Relaxed point defects in ScZrN2 (P4/mmm)

Each is one defect in a periodic cell, named by the atoms that it adds and removes. Nearby atoms may have rearranged, and its site needn't be the most stable one. Unless it was free, the lattice is the bulk crystal's, which may come from another functional.

Ni in place of one Sc atom (N34NiSc16Zr17, net moment 1.9 μB), relaxed in r2SCAN:
68
Lattice="3.2126 0 9.0632 6.4252 -6.4252 -4.5316 9.6378 3.2126 0" pbc="T T T"
Zr 8.021 -4.827 -2.282
Zr 11.245 -4.819 -2.27
N 3.213 -3.213 -2.266
N 6.426 -3.219 -2.272
N 9.635 -3.216 -2.271
N 12.857 -3.213 -2.27
N 16.064 -3.213 -2.264
Zr 8.031 -1.606 -2.266
Zr 11.247 -1.603 -2.263
Zr 14.466 -1.618 -2.281
N 8.032 -4.824 0.001
N 11.241 -4.821 0.005
Sc 6.427 -3.218 -0.002
Sc 9.637 -3.215 0.002
Sc 12.852 -3.215 -0.002
Sc 16.065 -3.214 0.021
N 4.82 -1.607 -0.001
N 8.031 -1.608 -0.001
N 11.245 -1.607 0
N 14.459 -1.609 -0.006
Ni 0 0 0
Sc 3.186 0 0.002
Sc 6.416 -0.008 0.001
Sc 9.638 0.025 0
Sc 12.859 -0.01 0
N 4.819 1.606 0
N 8.021 1.594 0.001
N 11.256 1.592 -0.002
Zr 8.04 -4.826 2.281
Zr 11.235 -4.829 2.279
N 6.43 -3.217 2.271
N 9.638 -3.218 2.271
N 12.848 -3.217 2.272
N 16.07 -3.213 2.27
Zr 4.816 -1.607 2.262
Zr 8.032 -1.606 2.268
Zr 11.244 -1.607 2.264
Zr 14.46 -1.606 2.27
N 3.205 0 2.261
N 6.428 0.005 2.26
N 9.638 0.006 2.261
N 12.845 0.005 2.26
Zr 8.041 1.616 2.253
Zr 11.236 1.613 2.251
N 8.02 -4.805 4.533
N 11.255 -4.806 4.531
Sc 6.416 -3.203 4.532
Sc 9.638 -3.238 4.532
Sc 12.859 -3.205 4.531
Sc 16.089 -3.212 4.53
N 4.816 -1.604 4.538
N 8.03 -1.605 4.532
N 11.244 -1.605 4.533
N 14.455 -1.605 4.533
Sc 3.211 0.001 4.51
Sc 6.423 0.002 4.534
Sc 9.639 0.003 4.529
Sc 12.848 0.005 4.534
N 8.035 1.608 4.527
N 11.243 1.611 4.531
Zr 4.81 -1.595 6.812
Zr 8.029 -1.61 6.795
N 3.212 0 6.795
N 6.418 0 6.802
N 9.641 0.004 6.802
N 12.85 0.007 6.804
Zr 8.03 1.606 6.802
Zr 11.254 1.614 6.813

Ni in place of one Zr atom (N34NiSc17Zr16, net moment 2 μB), relaxed in r2SCAN:
68
Lattice="3.2126 0 9.0632 6.4252 -6.4252 -4.5316 9.6378 3.2126 0" pbc="T T T"
Sc 6.451 -6.403 -4.503
N 11.235 -4.816 -4.528
Ni 8.035 -4.817 -2.264
Zr 11.226 -4.814 -2.265
N 3.233 -3.21 -2.262
N 6.431 -3.207 -2.263
N 9.64 -3.211 -2.265
N 12.854 -3.21 -2.264
N 16.068 -3.209 -2.264
Zr 8.04 -1.628 -2.264
Zr 11.265 -1.583 -2.266
Zr 14.483 -1.607 -2.264
N 8.036 -4.817 0.027
N 11.234 -4.817 -0.001
Sc 6.453 -3.237 -0.026
Sc 9.619 -3.23 -0.026
Sc 12.856 -3.208 -0.007
Sc 16.087 -3.19 -0.024
N 4.823 -1.604 0.001
N 8.037 -1.618 -0.004
N 11.247 -1.605 -0.003
N 14.473 -1.605 -0.001
Sc 3.192 0.028 0.029
Sc 6.421 -0.006 -0.002
Sc 9.641 0.002 0.001
Sc 12.862 0.01 0.005
N 8.036 1.609 0.006
N 11.246 1.622 0.006
Zr 11.256 -4.818 2.25
Zr 8.027 -4.816 2.285
N 6.435 -3.218 2.262
N 9.645 -3.223 2.268
N 12.845 -3.212 2.27
N 16.076 -3.209 2.264
Zr 4.844 -1.622 2.267
Zr 8.036 -1.598 2.267
Zr 11.246 -1.601 2.268
Zr 14.456 -1.609 2.266
N 3.214 -0.001 2.266
N 6.412 0.001 2.264
N 9.648 0.012 2.266
N 12.853 0.014 2.267
Zr 8.018 1.587 2.268
Zr 11.243 1.632 2.267
N 8.048 -4.817 4.535
N 11.247 -4.817 4.508
Sc 6.436 -3.209 4.539
Sc 16.065 -3.213 4.541
N 4.818 -1.6 4.526
N 8.039 -1.609 4.54
N 11.246 -1.614 4.535
N 14.461 -1.608 4.541
Sc 3.193 0.021 4.506
Sc 6.422 0 4.527
Sc 9.639 0.002 4.536
Sc 12.857 0.003 4.53
N 8.035 1.612 4.525
N 11.249 1.618 4.531
Sc 9.665 -3.23 4.56
Sc 12.834 -3.231 4.558
Zr 4.821 -1.611 6.799
Zr 8.014 -1.586 6.799
N 3.213 0.015 6.798
N 6.423 0.009 6.803
N 9.642 -0.01 6.799
N 12.848 -0.008 6.8
Zr 8.039 1.613 6.8
Zr 11.25 1.605 6.798

Ni in place of one N atom (N33NiSc17Zr17), relaxed in r2SCAN:
68
Lattice="3.2126 0 9.0632 6.4252 -6.4252 -4.5316 9.6378 3.2126 0" pbc="T T T"
Zr 8.104 -4.75 -2.266
Zr 11.244 -4.819 -2.266
N 6.429 -3.177 -2.265
N 9.656 -3.181 -2.267
N 12.821 -3.209 -2.263
Ni 16.063 -3.213 -2.266
Zr 11.247 -1.608 -2.263
Zr 14.392 -1.529 -2.264
N 8.059 -4.789 0.028
N 11.246 -4.818 -0.004
Sc 6.427 -3.227 -0.005
Sc 9.644 -3.21 0.009
Sc 12.868 -3.213 -0.004
N 4.821 -1.605 -0.002
N 8.031 -1.606 0
N 11.242 -1.608 0.002
N 14.434 -1.584 0.036
Sc 3.195 0 0.004
Sc 6.419 -0.003 -0.009
Sc 9.636 0.014 0.005
Sc 12.85 0 0
N 4.817 1.606 0.004
N 8.004 1.576 -0.028
N 11.267 1.584 -0.036
Sc 16.065 -3.217 0.108
Zr 8.036 -4.809 2.265
Zr 11.249 -4.807 2.262
N 6.422 -3.21 2.262
N 9.64 -3.21 2.267
N 12.855 -3.214 2.264
N 16.057 -3.213 2.286
Zr 4.816 -1.604 2.263
Zr 8.043 -1.613 2.265
Zr 11.237 -1.611 2.267
Zr 14.453 -1.609 2.269
N 3.242 -0.003 2.263
N 6.407 -0.032 2.267
N 9.634 -0.035 2.265
N 12.874 -0.025 2.274
Zr 7.959 1.538 2.266
Zr 11.309 1.529 2.264
N 8.005 -4.788 4.504
N 11.273 -4.791 4.495
Sc 6.425 -3.213 4.521
Sc 9.64 -3.222 4.537
Sc 12.856 -3.211 4.523
Sc 16.078 -3.213 4.539
N 4.819 -1.607 4.525
N 8.032 -1.606 4.53
N 11.243 -1.607 4.533
N 14.457 -1.606 4.538
Sc 3.197 0 4.524
Sc 6.42 -0.001 4.54
Sc 9.635 0.01 4.526
Sc 12.85 0.001 4.542
N 8.003 1.578 4.568
N 11.271 1.575 4.56
N 6.401 -3.187 6.789
Zr 4.823 -1.604 6.794
Zr 8.038 -1.602 6.796
Zr 11.233 -1.6 6.799
N 3.218 0 6.777
N 6.421 0.002 6.8
N 9.636 -0.003 6.797
N 12.854 -0.002 6.801
Zr 8.026 1.595 6.801
Zr 11.239 1.596 6.798
Sc 3.211 0.005 8.955
